Relaxed structures from a DFT study of F on O's site next to Zn on In's site in In2O3 (Ia-3); on the In site with 6 O at 2.13 to 2.23 Å

They can include metastable forms, forms that only their symmetry keeps from distorting, and reference structures, such as a clean host or a free molecule. Many lattices were held, and may come from another functional. Learned potentials proposed many of the starting structures, and made any amorphous part.

A supercell with the defect (1 F, 63 In, 95 O and 1 Zn atoms), relaxed in r2SCAN:
160
Lattice="0 -10.157 -10.157 0 -10.157 10.157 -10.157 0 10.157" pbc="T T T"
In -2.202 -10.156 -7.625
O -0.973 -11.579 -6.422
O -1.431 -8.818 -6.051
In -2.524 -12.347 -5.064
O -1.42 -13.894 -4.104
O -3.66 -8.812 -4.111
O -4.12 -11.577 -3.746
O -1.345 -11.118 -3.657
O -0.972 -6.5 -3.734
In -2.195 -15.236 -2.535
In -2.878 -10.149 -2.536
In -2.209 -5.068 -2.53
In -5.074 -12.697 -2.196
In -0.003 -7.619 -2.196
O -3.742 -14.268 -1.426
O -6.414 -11.127 -1.426
O -1.334 -9.187 -1.417
O -0.975 -13.813 -1.344
O -4.109 -8.731 -1.34
O -0.978 -3.642 -1.339
O -1.419 -16.573 -0.968
O -3.646 -11.498 -0.97
O -1.429 -6.412 -0.967
In -2.529 -13.038 0.003
In -7.616 -12.354 0
In -5.074 -10.157 0.001
In -2.533 -7.959 0.003
In -0.007 -5.071 -0.003
In -2.554 -2.867 0.001
O -3.653 -16.581 0.975
O -1.395 -11.496 0.963
O -6.5 -8.819 0.97
O -3.663 -6.404 0.963
O -1.426 -1.339 0.968
O -0.974 -18.892 1.342
O -4.112 -13.813 1.336
O -6.045 -11.583 1.338
O -0.951 -8.74 1.339
O -1.341 -14.261 1.428
O -8.816 -11.126 1.423
O -3.728 -9.186 1.425
O -6.421 -6.051 1.433
O -1.355 -4.103 1.421
O -4.135 -3.621 1.368
In -5.078 -7.617 2.195
In -0.002 -2.538 2.197
In -2.877 -15.232 2.54
In -7.273 -10.156 2.539
In -2.183 -10.167 2.532
In -2.881 -5.089 2.533
In -5.077 -12.698 2.879
In -10.155 -7.616 2.881
In -0.011 -7.608 2.881
In -5.034 -2.59 2.972
O -4.112 -16.663 3.744
O -1.34 -16.206 3.655
O -6.418 -14.269 3.65
O -9.19 -13.81 3.734
O -0.948 -11.588 3.725
O -3.729 -11.13 3.653
O -8.818 -9.189 3.65
O -6.046 -8.732 3.743
O -4.109 -6.506 3.739
O -1.341 -6.044 3.654
O -6.411 -4.123 3.662
O -3.739 -0.975 3.657
O -3.654 -13.898 4.109
O -6.499 -11.5 4.103
O -1.431 -8.818 4.106
O -8.726 -6.415 4.103
O -3.621 -3.763 4.145
In -2.537 -17.429 5.084
In -10.156 -15.233 5.082
In -5.081 -15.229 5.088
In -7.618 -13.038 5.078
In -2.537 -12.357 5.074
In -10.154 -10.154 5.079
In -5.077 -10.165 5.081
In -0.005 -10.158 5.078
In -7.624 -7.966 5.081
In -2.538 -7.279 5.079
In -10.155 -5.08 5.075
In -5.08 -5.096 5.091
In -7.622 -2.884 5.068
O -1.425 -13.897 6.047
O -8.729 -11.496 6.037
O -3.654 -8.821 6.04
O -6.506 -16.569 6.059
O -6.514 -6.42 6.054
O -6.048 -13.798 6.421
O -4.114 -11.587 6.434
O -9.185 -8.736 6.423
O -0.971 -6.506 6.417
O -6.05 -3.646 6.412
O -6.42 -19.347 6.495
O -3.74 -16.198 6.511
O -8.817 -14.268 6.501
O -1.335 -11.131 6.498
O -6.418 -9.198 6.513
O -3.737 -6.051 6.507
O -8.817 -4.108 6.501
In -5.081 -17.767 7.282
In -10.156 -12.695 7.275
In -5.085 -7.612 7.26
In -7.275 -15.212 7.639
In -7.956 -10.177 7.64
In -2.874 -10.159 7.607
In -7.281 -5.075 7.622
In -10.153 -17.773 7.961
In -5.128 -12.673 7.999
O -8.817 -16.212 8.726
O -1.335 -9.192 8.729
O -8.823 -6.039 8.733
O -6.047 -16.655 8.826
O -3.752 -14.246 8.753
O -9.209 -11.579 8.792
O -6.451 -11.13 8.811
O -4.081 -8.687 8.79
O -6.052 -6.511 8.821
O -9.184 -1.429 8.81
O -8.727 -18.981 9.187
O -6.544 -13.863 9.207
O -3.667 -11.467 9.2
O -8.725 -8.803 9.187
O -6.503 -3.741 9.187
Zn -7.797 -12.46 9.985
In -5.095 -10.079 10.066
In -7.617 -17.435 10.156
In -10.146 -15.225 10.156
In -5.116 -15.201 10.168
In -10.113 -10.17 10.159
In -2.525 -7.953 10.159
In -7.624 -7.273 10.159
In -5.077 -5.083 10.157
In -10.155 -0.002 10.154
O -8.728 -13.893 11.096
O -6.507 -8.849 11.134
O -8.735 -3.738 11.124
O -9.19 -16.674 11.491
F -5.891 -11.555 11.522
O -8.709 -11.17 11.525
O -9.192 -6.498 11.498
O -3.755 -9.202 11.56
O -6.421 -6.068 11.583
In -10.103 -12.687 12.32
In -5.072 -7.624 12.36
In -7.967 -15.219 12.669
In -7.329 -10.127 12.695
In -7.959 -5.078 12.695
O -8.837 -9.172 13.819
O -9.179 -13.81 13.89
O -6.065 -8.737 13.889
O -6.504 -11.506 14.181
O -8.732 -6.414 14.265
In -5.083 -10.149 15.228
In -7.625 -7.946 15.248
O -8.716 -11.494 16.192
O -9.19 -8.736 16.577
In -10.154 -12.7 17.428
In -7.957 -10.159 17.775
